Relaxed crystal structures

Li17MnHfTa17O36 (Cm), relaxed in r2SCAN:
{"group": "Cm", "cell": {"a": 15.074, "b": 8.701, "c": 10.532, "beta": 90.02}, "sites": [["Mn", "2a", 0.0006, 0, 0.0038], ["Li", "2a", 0.3329, 0, 0.0035], ["Li", "2a", 0.6665, 0, 0.0021], ["Li", "4b", 0.0003, 0.3415, 0.0031], ["Li", "4b", 0.329, 0.3287, 0.002], ["Li", "4b", 0.6713, 0.3296, 0.0037], ["Li", "2a", 0.0003, 0, 0.4966], ["Li", "2a", 0.3328, 0, 0.4971], ["Li", "2a", 0.6664, 0, 0.4982], ["Li", "4b", 0.0002, 0.333, 0.4971], ["Li", "4b", 0.3332, 0.3328, 0.4981], ["Li", "4b", 0.6667, 0.3337, 0.4966], ["Hf", "2a", 0.1117, 0, 0.2523], ["Ta", "2a", 0.4443, 0, 0.2509], ["Ta", "2a", 0.7773, 0, 0.2513], ["Ta", "4b", 0.1113, 0.3347, 0.2512], ["Ta", "4b", 0.4436, 0.3321, 0.2519], ["Ta", "4b", 0.7781, 0.333, 0.2509], ["Ta", "2a", 0.2226, 0, 0.749], ["Ta", "2a", 0.5557, 0, 0.7492], ["Ta", "2a", 0.8884, 0, 0.748], ["Ta", "4b", 0.2222, 0.3335, 0.7492], ["Ta", "4b", 0.5559, 0.3325, 0.7479], ["Ta", "4b", 0.8888, 0.3339, 0.7491], ["O", "2a", 0.2245, 0, 0.1219], ["O", "2a", 0.5553, 0, 0.1226], ["O", "2a", 0.8864, 0, 0.1227], ["O", "4b", 0.2225, 0.3347, 0.1234], ["O", "4b", 0.5548, 0.3271, 0.1212], ["O", "4b", 0.8891, 0.3334, 0.1227], ["O", "2a", 0.2249, 0, 0.3795], ["O", "2a", 0.5552, 0, 0.3787], ["O", "2a", 0.888, 0, 0.3781], ["O", "4b", 0.2226, 0.3345, 0.378], ["O", "4b", 0.5542, 0.3292, 0.3795], ["O", "4b", 0.8889, 0.334, 0.3788], ["O", "2a", 0.1114, 0, 0.6227], ["O", "2a", 0.4444, 0, 0.6235], ["O", "2a", 0.7776, 0, 0.623], ["O", "4b", 0.1113, 0.3337, 0.6231], ["O", "4b", 0.4443, 0.3331, 0.623], ["O", "4b", 0.7778, 0.3333, 0.6234], ["O", "2a", 0.1121, 0, 0.8758], ["O", "2a", 0.4445, 0, 0.8757], ["O", "2a", 0.7781, 0, 0.8756], ["O", "4b", 0.1112, 0.333, 0.8754], ["O", "4b", 0.4441, 0.3322, 0.8758], ["O", "4b", 0.7778, 0.3332, 0.8758]]}

Li17EuTa18O35N (Cm), relaxed in r2SCAN:
{"group": "Cm", "cell": {"a": 15.111, "b": 8.723, "c": 10.683, "beta": 90.14}, "sites": [["Eu", "2a", 0.0001, 0, 0.0009], ["Li", "2a", 0.3334, 0, 0], ["Li", "2a", 0.6664, 0, 0.0048], ["Li", "4b", -0.0013, 0.3493, 0.0028], ["Li", "4b", 0.3267, 0.3346, 0.0106], ["Li", "4b", 0.6761, 0.3245, 0.0009], ["Li", "2a", 0, 0, 0.4982], ["Li", "2a", 0.3334, 0, 0.4969], ["Li", "2a", 0.6671, 0, 0.4995], ["Li", "4b", -0.0004, 0.3334, 0.498], ["Li", "4b", 0.3327, 0.3326, 0.4982], ["Li", "4b", 0.6669, 0.3327, 0.4984], ["Ta", "2a", 0.1115, 0, 0.2566], ["Ta", "2a", 0.4435, 0, 0.2537], ["Ta", "2a", 0.7776, 0, 0.255], ["Ta", "4b", 0.111, 0.3347, 0.2564], ["Ta", "4b", 0.4427, 0.3338, 0.2553], ["Ta", "4b", 0.7773, 0.334, 0.2534], ["Ta", "2a", 0.2236, 0, 0.7436], ["Ta", "2a", 0.5562, 0, 0.7469], ["Ta", "2a", 0.8882, 0, 0.7439], ["Ta", "4b", 0.2224, 0.3337, 0.7469], ["Ta", "4b", 0.5564, 0.332, 0.7437], ["Ta", "4b", 0.8887, 0.3347, 0.7441], ["O", "2a", 0.2207, 0, 0.1269], ["O", "2a", 0.5549, 0, 0.1282], ["N", "2a", 0.8827, 0, 0.1348], ["O", "4b", 0.2203, 0.3321, 0.128], ["O", "4b", 0.5588, 0.3227, 0.1334], ["O", "4b", 0.8882, 0.3353, 0.1271], ["O", "2a", 0.2227, 0, 0.3793], ["O", "2a", 0.5548, 0, 0.3802], ["O", "2a", 0.8882, 0, 0.3818], ["O", "4b", 0.222, 0.3315, 0.38], ["O", "4b", 0.5559, 0.3333, 0.3807], ["O", "4b", 0.8876, 0.3352, 0.379], ["O", "2a", 0.1115, 0, 0.6199], ["O", "2a", 0.445, 0, 0.6208], ["O", "2a", 0.777, 0, 0.6218], ["O", "4b", 0.1117, 0.3347, 0.6218], ["O", "4b", 0.4444, 0.3328, 0.6202], ["O", "4b", 0.7778, 0.3325, 0.6206], ["O", "2a", 0.1189, 0, 0.8653], ["O", "2a", 0.4448, 0, 0.8717], ["O", "2a", 0.7785, 0, 0.8716], ["O", "4b", 0.1113, 0.3322, 0.8725], ["O", "4b", 0.4419, 0.3229, 0.8656], ["O", "4b", 0.7783, 0.3337, 0.8711]]}

Li17GdTa18CO35 (Cm), relaxed in r2SCAN:
{"group": "Cm", "cell": {"a": 15.127, "b": 8.729, "c": 10.664, "beta": 90.23}, "sites": [["Gd", "2a", -0.0012, 0, 0.0036], ["Li", "2a", 0.3326, 0, 0.0033], ["Li", "2a", 0.6673, 0, 0.0061], ["Li", "4b", -0.0027, 0.3514, 0.005], ["Li", "4b", 0.325, 0.3332, 0.012], ["Li", "4b", 0.6762, 0.3235, 0.0017], ["Li", "2a", -0.0002, 0, 0.4959], ["Li", "2a", 0.3333, 0, 0.4958], ["Li", "2a", 0.6674, 0, 0.4968], ["Li", "4b", -0.0007, 0.3327, 0.496], ["Li", "4b", 0.3327, 0.3324, 0.4959], ["Li", "4b", 0.6669, 0.3327, 0.4966], ["Ta", "2a", 0.1116, 0, 0.2565], ["Ta", "2a", 0.4431, 0, 0.2538], ["Ta", "2a", 0.7775, 0, 0.2534], ["Ta", "4b", 0.1106, 0.3344, 0.2553], ["Ta", "4b", 0.4424, 0.334, 0.2541], ["Ta", "4b", 0.7769, 0.334, 0.253], ["Ta", "2a", 0.2237, 0, 0.7445], ["Ta", "2a", 0.5564, 0, 0.7468], ["Ta", "2a", 0.8882, 0, 0.7433], ["Ta", "4b", 0.2226, 0.3338, 0.7464], ["Ta", "4b", 0.5568, 0.3318, 0.7431], ["Ta", "4b", 0.889, 0.3345, 0.7452], ["O", "2a", 0.2203, 0, 0.1261], ["O", "2a", 0.5544, 0, 0.1274], ["C", "2a", 0.8834, 0, 0.1297], ["O", "4b", 0.2185, 0.3306, 0.127], ["O", "4b", 0.5585, 0.3248, 0.1296], ["O", "4b", 0.8876, 0.3385, 0.1269], ["O", "2a", 0.2225, 0, 0.3793], ["O", "2a", 0.5548, 0, 0.3796], ["O", "2a", 0.8881, 0, 0.3819], ["O", "4b", 0.2214, 0.3301, 0.3797], ["O", "4b", 0.5566, 0.3337, 0.3807], ["O", "4b", 0.8867, 0.3359, 0.3791], ["O", "2a", 0.1119, 0, 0.6202], ["O", "2a", 0.4448, 0, 0.6219], ["O", "2a", 0.7772, 0, 0.6214], ["O", "4b", 0.1116, 0.3345, 0.6217], ["O", "4b", 0.4444, 0.3325, 0.6205], ["O", "4b", 0.7781, 0.333, 0.6216], ["O", "2a", 0.1174, 0, 0.8666], ["O", "2a", 0.4453, 0, 0.8722], ["O", "2a", 0.778, 0, 0.8692], ["O", "4b", 0.1117, 0.3322, 0.8717], ["O", "4b", 0.4438, 0.3259, 0.867], ["O", "4b", 0.7785, 0.3333, 0.8714]]}

Li17MnTiTa17O36 (Cm), relaxed in r2SCAN:
{"group": "Cm", "cell": {"a": 15.028, "b": 8.676, "c": 10.516, "beta": 90.05}, "sites": [["Mn", "2a", 0.002, 0, 0.005], ["Li", "2a", 0.3326, 0, 0.0031], ["Li", "2a", 0.6663, 0, 0.0022], ["Li", "4b", 0.0002, 0.3413, 0.0028], ["Li", "4b", 0.3289, 0.3288, 0.0022], ["Li", "4b", 0.6706, 0.3319, 0.0056], ["Li", "2a", 0.0023, 0, 0.494], ["Li", "2a", 0.3325, 0, 0.4973], ["Li", "2a", 0.6663, 0, 0.4982], ["Li", "4b", 0.0002, 0.3327, 0.4974], ["Li", "4b", 0.3332, 0.3328, 0.4981], ["Li", "4b", 0.6655, 0.3368, 0.4941], ["Ti", "2a", 0.1116, 0, 0.2521], ["Ta", "2a", 0.4441, 0, 0.251], ["Ta", "2a", 0.7771, 0, 0.2513], ["Ta", "4b", 0.1108, 0.3324, 0.2513], ["Ta", "4b", 0.4447, 0.3328, 0.2521], ["Ta", "4b", 0.7769, 0.3347, 0.2509], ["Ta", "2a", 0.2227, 0, 0.7488], ["Ta", "2a", 0.5557, 0, 0.7492], ["Ta", "2a", 0.8884, 0, 0.7479], ["Ta", "4b", 0.2222, 0.3334, 0.7492], ["Ta", "4b", 0.5559, 0.3325, 0.7478], ["Ta", "4b", 0.8888, 0.3338, 0.7491], ["O", "2a", 0.2223, 0, 0.1243], ["O", "2a", 0.5552, 0, 0.1232], ["O", "2a", 0.887, 0, 0.1228], ["O", "4b", 0.2219, 0.3335, 0.1233], ["O", "4b", 0.5557, 0.3299, 0.1238], ["O", "4b", 0.8888, 0.3332, 0.1232], ["O", "2a", 0.2227, 0, 0.3769], ["O", "2a", 0.5552, 0, 0.3784], ["O", "2a", 0.8887, 0, 0.3784], ["O", "4b", 0.222, 0.3332, 0.3782], ["O", "4b", 0.5551, 0.3323, 0.377], ["O", "4b", 0.8887, 0.3339, 0.3784], ["O", "2a", 0.1113, 0, 0.6222], ["O", "2a", 0.4443, 0, 0.6231], ["O", "2a", 0.7776, 0, 0.6226], ["O", "4b", 0.1111, 0.3337, 0.6227], ["O", "4b", 0.4443, 0.3329, 0.6225], ["O", "4b", 0.7778, 0.3334, 0.6229], ["O", "2a", 0.1123, 0, 0.8759], ["O", "2a", 0.4445, 0, 0.8763], ["O", "2a", 0.7781, 0, 0.8759], ["O", "4b", 0.1111, 0.3329, 0.8758], ["O", "4b", 0.4442, 0.3323, 0.8763], ["O", "4b", 0.7778, 0.3334, 0.8762]]}

Li17MnTiTa17O36 (Cm), relaxed in HSEsol:
{"group": "Cm", "cell": {"a": 14.916, "b": 8.611, "c": 10.414, "beta": 90.05}, "sites": [["Mn", "2a", 0.002, 0, 0.0045], ["Li", "2a", 0.3325, 0, 0.0032], ["Li", "2a", 0.6664, 0, 0.0021], ["Li", "4b", 0.0003, 0.3416, 0.0028], ["Li", "4b", 0.3288, 0.3285, 0.0021], ["Li", "4b", 0.6708, 0.3318, 0.006], ["Li", "2a", 0.0025, 0, 0.4937], ["Li", "2a", 0.3324, 0, 0.4973], ["Li", "2a", 0.6663, 0, 0.4983], ["Li", "4b", 0.0003, 0.3325, 0.4974], ["Li", "4b", 0.3331, 0.3326, 0.4982], ["Li", "4b", 0.6655, 0.3371, 0.4937], ["Ti", "2a", 0.1116, 0, 0.2522], ["Ta", "2a", 0.4441, 0, 0.251], ["Ta", "2a", 0.7772, 0, 0.2514], ["Ta", "4b", 0.1109, 0.3322, 0.2514], ["Ta", "4b", 0.4448, 0.333, 0.2523], ["Ta", "4b", 0.7769, 0.3347, 0.251], ["Ta", "2a", 0.2227, 0, 0.7488], ["Ta", "2a", 0.5557, 0, 0.7492], ["Ta", "2a", 0.8885, 0, 0.7478], ["Ta", "4b", 0.2222, 0.3334, 0.7492], ["Ta", "4b", 0.5559, 0.3325, 0.7477], ["Ta", "4b", 0.8888, 0.3338, 0.7491], ["O", "2a", 0.222, 0, 0.1248], ["O", "2a", 0.5553, 0, 0.1237], ["O", "2a", 0.8872, 0, 0.1235], ["O", "4b", 0.2219, 0.3334, 0.1237], ["O", "4b", 0.5559, 0.3305, 0.1246], ["O", "4b", 0.8888, 0.3331, 0.1238], ["O", "2a", 0.2224, 0, 0.3765], ["O", "2a", 0.5553, 0, 0.3779], ["O", "2a", 0.8887, 0, 0.3782], ["O", "4b", 0.222, 0.3332, 0.3778], ["O", "4b", 0.5554, 0.3328, 0.3767], ["O", "4b", 0.8887, 0.3339, 0.378], ["O", "2a", 0.1114, 0, 0.6225], ["O", "2a", 0.4444, 0, 0.6234], ["O", "2a", 0.7775, 0, 0.6229], ["O", "4b", 0.1112, 0.3338, 0.623], ["O", "4b", 0.4443, 0.3329, 0.6228], ["O", "4b", 0.7779, 0.3334, 0.6233], ["O", "2a", 0.1123, 0, 0.8753], ["O", "2a", 0.4446, 0, 0.8759], ["O", "2a", 0.7782, 0, 0.8756], ["O", "4b", 0.1111, 0.3329, 0.8754], ["O", "4b", 0.4442, 0.3323, 0.8758], ["O", "4b", 0.7779, 0.3334, 0.8759]]}
